Relaxed structures from a DFT study of interstitial H in amorphous In-Ga-Zn oxide (In:Ga:Zn = 1:3:2)

They can include metastable forms and reference structures, such as a clean host or a free molecule. Learned potentials proposed many of the starting structures, and made any amorphous part.

A periodic cell (Ga36In12O96Zn24), relaxed in r2SCAN:
168
Lattice="12.808 0 0 0 12.808 0 0 0 12.808" pbc="T T T"
Ga 4.854 7.82 0.037
Zn 3.21 10.579 0.028
O 0.522 2.815 0.208
O 1.516 9.752 0.224
Ga 1.808 7.933 0.28
Ga 4.863 4.687 0.401
O 10.512 1.57 0.475
O 7.782 12.591 0.626
O 9.951 4.509 0.747
O 7.916 2.324 0.842
O 10.341 7.832 0.779
O 4.748 9.512 0.826
In 1.636 1.004 0.891
Ga 8.123 10.855 0.901
O 5.104 0.381 1.166
O 5.078 6.381 1.217
O 12.075 10.658 1.456
O 2.663 12.006 1.455
In 10.89 12.427 1.48
Ga 6.802 1.002 1.56
Ga 9.964 2.898 1.705
O 5.457 3.486 1.694
Zn 9.665 6.137 1.712
O 7.943 7.05 1.692
Ga 0.501 3.583 1.971
O 2.428 7.705 2.012
O 0.115 0.279 2.233
O 2.155 2.659 2.171
O 9.498 10.873 2.158
Zn 0.96 11.23 2.227
In 10.869 9.187 2.333
O 7.067 10.327 2.34
Ga 6.393 6.687 2.52
Ga 4.096 12.461 2.541
Ga 5.379 9.624 2.62
O 11.677 3.039 2.749
O 0.777 5.212 2.708
O 12.43 8.003 2.945
In 3.935 3.092 3.1
Zn 7.002 3.428 3.087
Zn 2.521 6.016 3.08
O 10.208 0.692 3.182
O 8.933 3.056 3.297
Ga 1.369 8.462 3.318
O 6.944 1.067 3.394
O 5.719 8.056 3.505
O 4.506 10.975 3.509
O 10.15 5.901 3.556
O 3.856 1.025 3.79
O 3.985 5.063 3.789
O 6.909 5.425 3.837
O 1.402 10.198 3.789
Ga 8.332 10.452 3.764
In 12.153 1.099 4.018
O 9.656 9.168 4.043
Ga 8.673 1.106 4.107
In 12.3 6.282 4.12
Zn 10.619 3.793 4.417
O 5.627 3.142 4.634
Ga 8.62 5.809 4.604
O 1.671 7.16 4.617
O 1.11 1.921 4.89
O 8.709 12.004 4.943
O 12.106 11.954 4.961
Zn 5.537 1.26 5.147
Ga 5.334 4.944 5.165
O 7.132 9.992 5.184
Ga 2.596 1.007 5.265
Ga 0.797 11.002 5.363
O 12.075 4.815 5.529
Zn 6.139 8.375 5.541
O 2.34 12.017 5.548
O 11.281 2.246 5.611
O 4.214 8.86 5.566
O 8.278 7.289 5.688
O 11.419 7.594 5.714
Ga 9.774 8.419 5.709
In 4.121 10.863 5.7
O 9.302 4.574 5.779
O 8.386 1.686 5.875
Zn 10.501 11.611 5.919
Zn 0.311 3.28 6.045
O 5.675 12.341 6.016
Ga 7.305 11.526 6.183
In 2.986 7.332 6.282
O 3.871 1.452 6.508
O 4.279 5.665 6.541
Zn 7.892 3.443 6.639
O 6.771 5.022 6.579
Ga 10.02 1.713 6.821
O 0.577 9.869 6.763
O 9.896 9.931 6.791
Ga 12.586 8.21 6.949
Zn 10.698 5.133 7.083
O 1.722 3.694 7.29
O 1.126 7.029 7.372
O 10.597 0.114 7.466
Ga 7.813 6.581 7.516
O 6.427 7.856 7.49
Ga 3.971 0.224 7.891
O 9.683 6.705 7.912
O 3.758 11.214 7.874
O 9.492 3.001 8.029
O 7.666 11.332 7.981
Zn 0.938 5.258 8.107
O 3.428 8.17 8.166
O 11.99 4.418 8.334
In 5.411 4.912 8.27
Ga 9.169 10.358 8.421
O 11.897 8.598 8.62
Ga 2.383 2.765 8.678
O 6.75 3.061 8.681
O 2.498 0.932 8.812
Ga 5.114 7.935 8.783
Zn 0.234 10.234 8.803
O 5.273 0.552 9.145
O 7.294 5.742 9.11
O 4.062 3.459 9.169
Zn 1.819 7.789 9.228
Ga 11.237 12.794 9.207
Ga 10.405 7.706 9.299
O 0.094 12.046 9.347
Ga 8.414 2.642 9.448
Ga 3.496 10.26 9.465
Zn 6.964 12.375 9.49
O 10.078 11.419 9.645
Ga 5.412 2.296 9.698
Ga 12.085 3.267 9.724
O 9.156 9.038 9.732
O 4.895 6.341 9.789
O 1.792 9.619 9.779
O 1.567 5.979 9.917
O 5.102 9.421 9.861
O 8.322 0.897 10.042
O 1.129 2.965 10.093
O 11.367 1.593 10.154
In 1.678 0.056 10.519
O 11.085 6.825 10.761
Zn 3.302 5.899 10.861
Ga 6.873 6.174 10.851
Zn 0.001 5.754 11.018
O 3.349 11.505 11.037
O 8.797 3.35 11.097
O 11.561 4.25 11.208
Zn 6.47 9.785 11.2
Ga 9.896 10.411 11.225
O 6.37 11.678 11.209
O 5.796 2.001 11.451
O 11.537 9.6 11.519
O 8.613 6.21 11.599
Ga 9.831 4.808 11.702
In 4.817 0.179 11.797
Zn 2.136 3.173 11.804
O 6.103 4.817 11.85
O 6.399 7.827 11.784
O 2.868 1.286 11.92
In 8.91 0.875 12.023
O 3.265 7.568 11.989
Zn 12.019 1.704 12.061
Zn 7.12 3.272 12.21
Ga 11.545 7.901 12.199
O 0.368 12.752 12.188
O 3.259 4.604 12.335
O 8.364 9.749 12.251
O 10.128 11.939 12.301
Zn 12.794 10.8 12.373
O 0.324 7.036 12.52
Zn 8.333 7.786 12.752

A periodic cell (Ga36HIn12O96Zn24, charge -1), relaxed in r2SCAN:
169
Lattice="12.808 0 0 0 12.808 0 0 0 12.808" pbc="T T T"
Zn 8.37 7.72 0.004
O 0.501 2.822 0.197
O 1.498 9.786 0.229
Ga 1.815 7.965 0.286
Ga 4.855 4.785 0.366
O 7.604 12.502 0.436
O 10.547 1.597 0.516
O 7.89 2.242 0.837
O 10.016 4.486 0.808
O 10.357 7.734 0.846
O 4.707 9.521 0.845
In 1.605 0.995 0.901
Ga 8.074 10.831 0.931
O 5.092 6.455 1.184
O 5.033 0.536 1.269
O 12.052 10.65 1.434
O 2.666 12.003 1.42
In 10.911 12.432 1.491
Ga 6.81 0.914 1.576
O 5.497 3.581 1.617
O 7.924 6.952 1.705
Ga 10.047 2.873 1.789
Zn 9.653 6.079 1.833
Ga 0.494 3.607 1.963
O 2.397 7.712 2.023
O 2.128 2.661 2.155
O 9.475 10.92 2.154
Zn 0.977 11.177 2.158
O 0.123 0.256 2.251
In 10.842 9.185 2.303
O 7.021 10.335 2.356
Ga 6.373 6.685 2.554
Ga 5.335 9.609 2.635
Ga 4.049 12.456 2.563
O 0.734 5.241 2.694
O 11.711 3.049 2.797
In 3.96 3.047 2.975
O 12.392 8.001 2.954
O 10.226 0.764 3.138
Zn 7.015 3.509 3.057
Zn 2.48 6.016 3.104
O 8.902 3.041 3.291
Ga 1.325 8.459 3.325
O 6.981 0.912 3.392
O 5.709 8.059 3.531
O 4.462 10.965 3.512
O 3.934 5.01 3.738
O 10.072 5.879 3.694
Ga 8.318 10.435 3.742
O 3.778 1.012 3.796
O 1.373 10.204 3.776
O 6.884 5.457 3.902
In 12.172 1.108 4.042
O 9.575 9.081 3.962
Ga 8.689 1.086 4.105
In 12.26 6.284 4.155
O 5.577 3.071 4.435
Zn 10.575 3.817 4.461
O 1.643 7.174 4.628
Ga 8.544 5.806 4.814
O 8.751 11.983 4.851
O 1.091 1.928 4.971
O 12.073 11.957 4.957
Zn 5.512 1.243 5.062
Ga 5.222 4.86 5.139
O 7.118 9.988 5.155
Ga 2.591 1.025 5.316
Ga 0.77 11.015 5.351
O 12.056 4.799 5.546
O 11.255 2.244 5.594
Zn 6.124 8.386 5.603
O 4.203 8.886 5.569
O 2.309 12.029 5.557
O 11.451 7.668 5.677
Ga 9.802 8.475 5.671
In 4.083 10.88 5.703
O 9.213 4.455 5.83
O 8.391 1.605 5.897
O 8.343 7.315 5.912
Ga 7.309 11.585 6.045
Zn 10.493 11.597 5.982
O 5.645 12.346 5.965
Zn 0.305 3.292 6.148
In 2.967 7.395 6.3
O 3.912 1.45 6.52
O 6.517 4.657 6.477
O 4.253 5.778 6.493
Zn 7.816 3.325 6.704
Ga 10.03 1.691 6.821
O 0.588 9.883 6.762
O 9.922 9.93 6.787
Ga 12.616 8.219 6.929
Zn 10.658 4.862 7.163
O 1.873 3.705 7.267
O 1.135 7.009 7.366
O 10.636 0.123 7.475
O 6.386 7.932 7.55
O 7.851 11.53 7.744
Ga 4.123 0.209 7.893
Ga 8.084 7.106 7.919
O 3.791 11.218 7.876
O 9.892 6.4 8.008
O 9.616 2.987 8.062
Zn 1.003 5.226 8.092
O 12.159 4.147 8.203
In 5.46 5.009 8.21
O 3.376 8.302 8.213
Ga 9.055 10.322 8.465
O 12.011 8.537 8.65
Ga 2.523 2.775 8.66
O 6.919 3.072 8.743
Ga 5.061 8 8.828
Zn 0.152 10.288 8.821
O 2.731 0.967 8.895
O 8.904 8.524 9.029
O 5.501 0.497 9.094
O 4.211 3.457 9.127
O 7.31 5.861 9.083
Ga 10.545 7.595 9.229
Zn 1.723 7.818 9.227
O 0.209 12.153 9.224
Ga 11.278 12.741 9.191
Zn 7.215 12.415 9.348
Ga 3.413 10.257 9.448
Ga 8.558 2.639 9.495
O 10.465 11.087 9.491
Ga 5.539 2.269 9.652
Ga 12.181 3.186 9.726
O 4.847 6.365 9.743
O 1.702 9.634 9.811
O 1.539 5.982 9.909
O 5.048 9.472 9.959
O 8.502 0.883 10.055
O 1.225 2.897 10.087
O 11.41 1.542 10.17
O 8.042 10.824 10.215
In 1.69 0.122 10.495
Zn 3.283 5.944 10.838
O 11.085 6.846 10.801
Ga 6.924 6.163 10.855
Zn 12.802 5.786 11.046
Zn 6.692 9.72 10.971
O 3.261 11.534 10.984
O 11.576 4.256 11.13
O 8.821 3.302 11.192
Ga 9.73 10.623 11.227
O 5.838 1.944 11.422
O 8.637 6.147 11.642
O 11.344 9.638 11.583
O 6.438 7.821 11.731
H 5.773 11.562 11.724
Zn 2.141 3.192 11.827
O 6.089 4.812 11.795
Ga 9.869 4.763 11.766
In 4.745 0.225 11.904
O 2.868 1.312 11.978
O 3.269 7.604 11.982
In 8.901 0.979 12.085
Zn 12.021 1.641 12.066
Ga 11.498 7.941 12.227
O 0.369 12.732 12.173
Zn 7.057 3.265 12.268
O 3.24 4.654 12.325
Zn 12.742 10.772 12.318
O 10.146 12.076 12.272
O 8.448 9.64 12.42
O 0.318 7.107 12.502
Ga 4.888 7.888 12.787
Zn 3.21 10.593 12.759

A periodic cell (Ga36HIn12O96Zn24, charge -1), relaxed in HSE06:
169
Lattice="12.808 0 0 0 12.808 0 0 0 12.808" pbc="T T T"
Zn 8.388 7.713 0.02
O 0.489 2.814 0.21
O 1.507 9.793 0.232
Ga 1.816 7.973 0.287
Ga 4.863 4.795 0.364
O 10.533 1.583 0.529
O 7.588 12.473 0.459
O 7.854 2.214 0.813
O 10.021 4.476 0.824
O 4.72 9.517 0.84
In 1.584 0.992 0.906
O 10.37 7.739 0.858
Ga 8.084 10.812 0.942
O 5.11 6.46 1.186
O 5.022 0.564 1.286
O 12.046 10.645 1.446
O 2.662 12.018 1.415
In 10.906 12.42 1.513
Ga 6.803 0.894 1.585
O 5.489 3.592 1.614
O 7.93 6.94 1.711
Ga 10.073 2.87 1.801
Zn 9.66 6.074 1.845
Ga 0.496 3.596 1.975
O 2.374 7.7 2.022
O 2.131 2.654 2.145
Zn 0.982 11.171 2.148
O 9.481 10.905 2.162
O 0.112 0.251 2.25
In 10.849 9.179 2.312
O 7.037 10.313 2.367
Ga 6.381 6.688 2.562
Ga 5.341 9.613 2.63
Ga 4.039 12.46 2.56
O 0.716 5.228 2.709
O 11.72 3.033 2.804
In 3.963 3.037 2.955
O 12.377 7.989 2.98
Zn 7.013 3.5 3.059
Zn 2.462 6.005 3.114
O 10.232 0.748 3.154
O 8.905 3.026 3.278
Ga 1.313 8.445 3.325
O 6.993 0.914 3.393
O 5.707 8.062 3.523
O 4.467 10.971 3.495
O 3.913 4.981 3.733
O 10.066 5.857 3.708
O 3.765 1.013 3.789
O 1.356 10.19 3.762
Ga 8.328 10.425 3.751
O 6.885 5.457 3.91
In 12.171 1.098 4.045
O 9.594 9.085 3.971
Ga 8.693 1.082 4.11
In 12.249 6.273 4.164
O 5.565 3.061 4.414
Zn 10.563 3.805 4.482
O 1.647 7.175 4.629
Ga 8.543 5.796 4.829
O 8.75 11.977 4.852
O 1.087 1.911 4.965
O 12.083 11.959 4.961
Zn 5.5 1.234 5.054
Ga 5.207 4.843 5.125
O 7.144 9.975 5.168
Ga 2.585 1.012 5.304
Ga 0.775 11.009 5.333
O 12.049 4.794 5.547
O 2.313 12.015 5.536
O 11.261 2.237 5.592
Zn 6.109 8.4 5.603
O 4.195 8.913 5.557
O 11.448 7.656 5.687
Ga 9.806 8.474 5.677
In 4.09 10.897 5.7
O 8.411 1.607 5.896
O 9.197 4.447 5.854
O 8.361 7.305 5.921
O 5.658 12.327 5.934
Ga 7.318 11.576 6.048
Zn 10.499 11.6 5.98
Zn 0.316 3.294 6.13
In 2.973 7.414 6.281
O 3.9 1.42 6.509
O 6.47 4.606 6.48
O 4.26 5.81 6.455
Zn 7.81 3.314 6.746
O 0.588 9.879 6.738
Ga 10.041 1.691 6.82
O 9.927 9.933 6.786
Ga 12.622 8.217 6.92
Zn 10.649 4.863 7.182
O 1.86 3.704 7.273
O 1.147 7.017 7.349
O 10.652 0.126 7.475
O 6.383 7.928 7.544
O 7.859 11.533 7.747
Ga 4.101 0.22 7.908
Ga 8.082 7.119 7.926
O 3.785 11.234 7.874
O 9.878 6.403 8.027
O 9.645 2.959 8.086
Zn 1 5.236 8.093
O 12.155 4.174 8.226
In 5.43 5.044 8.184
O 3.385 8.321 8.175
Ga 9.071 10.337 8.464
O 12.007 8.554 8.626
Ga 2.522 2.792 8.669
O 6.968 3.062 8.741
Ga 5.05 8 8.813
Zn 0.203 10.292 8.779
O 2.726 0.987 8.919
O 5.517 0.516 9.046
O 8.908 8.54 9.019
O 4.231 3.456 9.068
O 7.276 5.889 9.085
Ga 10.55 7.614 9.216
Zn 1.75 7.822 9.197
O 0.223 12.15 9.223
Ga 11.301 12.746 9.184
Ga 3.429 10.274 9.447
Zn 7.215 12.412 9.354
Ga 8.585 2.617 9.514
O 10.449 11.121 9.508
Ga 5.556 2.278 9.603
Ga 12.191 3.206 9.738
O 4.79 6.367 9.695
O 1.726 9.633 9.791
O 1.532 6.005 9.906
O 5.057 9.47 9.944
O 8.483 0.88 10.107
O 1.236 2.948 10.09
O 11.443 1.547 10.164
O 8.039 10.817 10.223
In 1.692 0.106 10.499
Zn 3.271 5.949 10.844
O 11.095 6.888 10.788
Ga 6.967 6.148 10.869
Zn 6.733 9.646 10.925
Zn 12.793 5.822 11.038
O 3.254 11.538 10.972
O 11.575 4.279 11.132
O 8.821 3.305 11.199
Ga 9.725 10.634 11.235
O 5.782 1.987 11.383
O 8.669 6.144 11.648
O 11.332 9.652 11.594
O 6.439 7.8 11.719
H 5.73 11.659 11.736
Zn 2.131 3.193 11.849
Ga 9.873 4.739 11.787
O 6.103 4.83 11.806
In 4.718 0.289 11.925
O 2.839 1.308 11.99
O 3.274 7.603 11.998
In 8.881 0.952 12.125
Zn 12.007 1.622 12.075
Zn 7.039 3.245 12.238
Ga 11.493 7.956 12.227
O 0.369 12.729 12.168
O 3.254 4.65 12.321
Zn 12.738 10.77 12.331
O 10.124 12.066 12.31
O 8.449 9.63 12.424
O 0.313 7.131 12.505
Zn 3.219 10.599 12.75
Ga 4.896 7.884 12.789

A periodic cell (Ga36HIn12O96Zn24, charge +1), relaxed in r2SCAN:
169
Lattice="12.808 0 0 0 12.808 0 0 0 12.808" pbc="T T T"
Ga 4.865 7.819 0.031
O 0.513 2.806 0.191
O 1.54 9.713 0.229
Ga 1.841 7.901 0.293
Ga 4.839 4.73 0.361
O 10.535 1.631 0.544
O 7.793 12.572 0.523
O 7.875 2.309 0.834
O 9.963 4.554 0.789
O 10.341 7.838 0.779
O 4.776 9.527 0.77
In 1.658 0.999 0.877
Ga 8.117 10.854 0.891
O 5.119 0.338 1.127
O 5.095 6.398 1.201
O 12.093 10.685 1.448
O 2.661 11.981 1.409
Ga 6.818 0.943 1.54
In 10.923 12.468 1.525
O 5.466 3.531 1.618
O 7.918 7.066 1.636
Ga 10.024 2.952 1.76
Zn 9.633 6.164 1.802
Ga 0.502 3.584 1.961
O 2.446 7.691 2.027
O 2.154 2.661 2.133
O 9.506 10.9 2.114
O 0.143 0.298 2.251
In 10.888 9.21 2.314
O 7.066 10.309 2.299
Zn 0.974 11.248 2.251
Ga 6.408 6.686 2.528
Ga 4.09 12.438 2.495
Ga 5.373 9.611 2.58
O 0.75 5.216 2.697
O 11.692 3.057 2.789
O 12.416 7.973 2.891
In 3.949 3.067 3.016
Zn 7.013 3.485 3.048
Zn 2.481 6.002 3.114
O 10.246 0.67 3.244
O 8.916 3.017 3.29
Ga 1.34 8.45 3.302
O 6.969 0.926 3.368
O 5.701 8.058 3.49
O 4.495 10.951 3.464
O 10.085 5.923 3.644
O 3.826 0.989 3.735
Ga 8.309 10.45 3.743
O 3.932 5.022 3.79
O 1.38 10.184 3.796
O 6.923 5.456 3.854
O 9.591 9.118 3.948
Ga 8.675 1.086 4.101
In 12.186 1.113 4.054
In 12.266 6.266 4.123
O 5.586 3.081 4.452
Zn 10.598 3.777 4.466
O 1.621 7.17 4.627
Ga 8.574 5.805 4.761
O 1.121 1.952 4.913
O 8.708 11.964 4.933
Zn 5.545 1.229 5.046
O 12.126 11.966 4.993
O 7.093 9.982 5.144
Ga 2.607 1.022 5.244
Ga 5.219 4.869 5.164
Ga 0.809 11.003 5.377
O 12.049 4.796 5.538
Zn 6.1 8.356 5.506
O 2.345 12.028 5.534
O 11.481 7.684 5.641
Ga 9.822 8.448 5.62
O 4.181 8.874 5.604
In 4.121 10.881 5.629
O 11.285 2.213 5.656
O 9.24 4.466 5.796
O 8.385 1.606 5.888
O 8.372 7.305 5.871
Zn 10.502 11.634 5.908
O 5.669 12.342 5.991
Zn 0.314 3.288 6.113
Ga 7.291 11.511 6.156
In 2.92 7.393 6.293
O 3.906 1.462 6.461
O 6.533 4.679 6.473
O 4.267 5.823 6.546
Zn 7.834 3.342 6.635
O 9.914 9.947 6.717
Ga 10.013 1.664 6.839
O 0.629 9.874 6.792
Ga 12.601 8.227 6.933
Zn 10.65 4.88 7.149
O 1.822 3.715 7.268
O 1.12 7.034 7.416
O 6.405 7.93 7.437
O 10.485 0.047 7.535
Ga 4.048 0.233 7.838
O 3.825 11.213 7.832
Ga 8.069 7.088 7.863
O 9.535 2.975 8.043
O 9.87 6.436 7.994
O 7.575 11.234 7.979
Zn 0.953 5.223 8.104
O 12.096 4.183 8.25
In 5.461 4.921 8.222
O 3.36 8.365 8.277
Ga 9.087 10.222 8.333
O 11.883 8.62 8.601
Ga 2.428 2.743 8.651
Ga 5.06 7.852 8.651
O 2.551 0.901 8.769
O 6.826 3.115 8.785
Zn 0.146 10.28 8.793
H 5.745 10.117 8.951
O 5.359 0.572 9.079
O 7.268 5.901 9.055
O 8.837 8.55 9.081
O 4.098 3.458 9.156
Ga 10.502 7.592 9.254
Zn 1.696 7.793 9.282
Ga 3.343 10.199 9.3
Ga 11.088 12.732 9.278
O 12.798 12.061 9.39
Ga 8.477 2.623 9.475
Zn 7.05 12.427 9.49
O 5.288 9.541 9.594
O 10.006 11.168 9.646
Ga 5.444 2.306 9.689
Ga 12.111 3.171 9.739
O 4.829 6.358 9.715
O 1.668 9.632 9.818
O 1.526 5.964 9.921
O 8.467 0.848 10.027
O 1.156 2.853 10.088
O 11.312 1.543 10.213
In 1.67 0.076 10.47
Zn 3.28 5.89 10.824
Ga 6.903 6.191 10.831
O 11.115 6.861 10.798
O 3.349 11.448 10.943
Zn 12.803 5.716 11.068
O 6.347 11.626 11.137
O 8.797 3.295 11.165
O 11.538 4.245 11.154
Zn 6.515 9.782 11.283
O 5.837 1.942 11.428
Ga 10.014 10.58 11.397
O 8.63 6.191 11.573
O 11.56 9.616 11.552
Ga 9.831 4.772 11.742
O 6.393 7.875 11.723
In 4.811 0.144 11.755
Zn 2.145 3.146 11.793
O 6.074 4.844 11.783
O 2.896 1.258 11.895
O 3.287 7.577 11.956
In 8.935 1.024 12.061
Zn 12.025 1.623 12.09
Zn 7.041 3.283 12.242
Ga 11.585 7.911 12.237
O 8.473 9.774 12.195
O 0.421 12.74 12.183
O 3.236 4.613 12.303
O 10.281 12.137 12.268
Zn 0.068 10.8 12.383
O 0.35 7.018 12.534
Zn 8.415 7.771 12.727
Zn 3.2 10.577 12.766

A periodic cell (Ga36HIn12O96Zn24, charge +1), relaxed in HSE06:
169
Lattice="12.808 0 0 0 12.808 0 0 0 12.808" pbc="T T T"
Ga 4.871 7.817 0.034
O 0.506 2.794 0.204
O 1.541 9.708 0.227
Ga 1.838 7.899 0.298
Ga 4.845 4.741 0.359
O 7.773 12.542 0.52
O 10.524 1.624 0.553
O 7.838 2.274 0.801
O 9.964 4.545 0.804
O 10.347 7.846 0.791
O 4.78 9.521 0.774
In 1.642 0.992 0.879
Ga 8.131 10.842 0.904
O 5.113 0.321 1.121
O 5.111 6.402 1.204
O 2.649 11.987 1.412
Ga 6.811 0.918 1.537
O 12.087 10.683 1.462
In 10.921 12.461 1.54
O 5.456 3.539 1.613
O 7.921 7.063 1.643
Ga 10.052 2.95 1.771
Zn 9.635 6.161 1.81
Ga 0.506 3.573 1.97
O 2.424 7.679 2.031
O 2.156 2.652 2.127
O 9.514 10.892 2.122
O 0.132 0.297 2.251
In 10.896 9.207 2.32
O 7.083 10.291 2.307
Zn 0.97 11.25 2.257
Ga 6.415 6.689 2.537
Ga 4.081 12.432 2.488
Ga 5.383 9.613 2.579
O 0.736 5.203 2.711
O 11.7 3.047 2.796
O 12.404 7.966 2.917
In 3.95 3.062 2.997
Zn 7.009 3.482 3.049
Zn 2.466 5.993 3.129
O 10.25 0.662 3.248
O 8.916 3.005 3.273
Ga 1.329 8.437 3.307
O 6.977 0.925 3.357
O 5.701 8.061 3.486
O 4.499 10.951 3.453
O 3.818 0.988 3.717
O 10.083 5.908 3.653
Ga 8.321 10.441 3.75
O 3.912 4.994 3.795
O 1.36 10.17 3.79
O 6.928 5.458 3.861
O 9.614 9.125 3.956
Ga 8.677 1.087 4.095
In 12.182 1.107 4.056
In 12.257 6.258 4.129
O 5.573 3.071 4.432
Zn 10.591 3.771 4.479
O 1.627 7.171 4.632
Ga 8.576 5.805 4.771
O 1.116 1.935 4.902
O 8.71 11.958 4.928
Zn 5.533 1.218 5.03
O 12.134 11.972 4.994
Ga 2.602 1.009 5.221
Ga 5.2 4.846 5.164
O 7.12 9.97 5.152
Ga 0.81 11.001 5.365
O 12.046 4.794 5.537
Zn 6.087 8.371 5.508
O 2.347 12.017 5.507
Ga 9.832 8.45 5.625
O 4.174 8.895 5.601
In 4.123 10.893 5.623
O 11.287 2.209 5.653
O 11.482 7.672 5.654
O 9.233 4.467 5.807
O 8.401 1.606 5.877
O 8.393 7.302 5.88
Zn 10.506 11.639 5.904
O 5.679 12.32 5.957
Zn 0.324 3.288 6.094
Ga 7.3 11.505 6.149
In 2.933 7.4 6.282
O 3.892 1.435 6.442
O 6.492 4.622 6.481
O 4.28 5.845 6.528
Zn 7.845 3.338 6.663
O 9.931 9.95 6.718
Ga 10.018 1.663 6.835
O 0.622 9.878 6.776
Ga 12.613 8.228 6.925
Zn 10.649 4.895 7.154
O 1.804 3.711 7.277
O 1.138 7.042 7.399
O 6.407 7.937 7.437
O 10.506 0.055 7.534
Ga 4.023 0.244 7.842
O 3.81 11.231 7.823
Ga 8.073 7.114 7.875
O 9.521 2.951 8.049
O 9.859 6.443 8.011
O 7.601 11.251 7.969
Zn 0.948 5.231 8.107
In 5.457 4.93 8.223
O 12.084 4.206 8.271
O 3.374 8.38 8.256
Ga 9.11 10.247 8.329
Ga 5.061 7.846 8.644
O 11.899 8.621 8.589
Ga 2.42 2.758 8.665
O 2.554 0.919 8.8
O 6.841 3.139 8.817
Zn 0.172 10.286 8.77
H 5.749 10.108 8.942
O 5.381 0.59 9.014
O 4.106 3.455 9.119
O 7.243 5.945 9.064
O 8.857 8.575 9.069
Ga 10.513 7.609 9.243
Zn 1.71 7.802 9.255
Ga 3.356 10.199 9.28
Ga 11.125 12.741 9.268
O 0.017 12.066 9.383
Ga 8.483 2.615 9.493
Zn 7.044 12.435 9.486
O 5.287 9.54 9.581
Ga 5.442 2.304 9.656
O 4.79 6.351 9.681
O 10.023 11.188 9.651
Ga 12.119 3.192 9.754
O 1.69 9.64 9.8
O 1.516 5.987 9.919
O 8.448 0.856 10.07
O 1.163 2.902 10.095
O 11.339 1.55 10.204
In 1.685 0.056 10.484
Zn 3.267 5.893 10.829
Ga 6.931 6.189 10.849
O 11.12 6.899 10.791
O 3.353 11.454 10.947
Zn 12.79 5.749 11.064
O 6.314 11.63 11.118
O 8.793 3.299 11.174
O 11.532 4.267 11.157
Zn 6.519 9.788 11.275
O 5.782 1.942 11.401
Ga 10.012 10.596 11.399
O 8.649 6.189 11.586
O 11.545 9.628 11.569
O 6.391 7.873 11.719
In 4.802 0.147 11.763
Zn 2.145 3.136 11.815
Ga 9.827 4.754 11.763
O 6.083 4.856 11.79
O 2.879 1.243 11.911
O 3.29 7.568 11.977
In 8.92 1.009 12.091
Zn 12.017 1.604 12.097
Zn 7.012 3.256 12.209
Ga 11.577 7.924 12.24
O 8.473 9.781 12.196
O 0.421 12.733 12.18
O 3.248 4.607 12.301
O 10.267 12.137 12.297
Zn 0.063 10.794 12.4
O 0.339 7.035 12.544
Zn 8.421 7.773 12.738
Zn 3.197 10.571 12.77
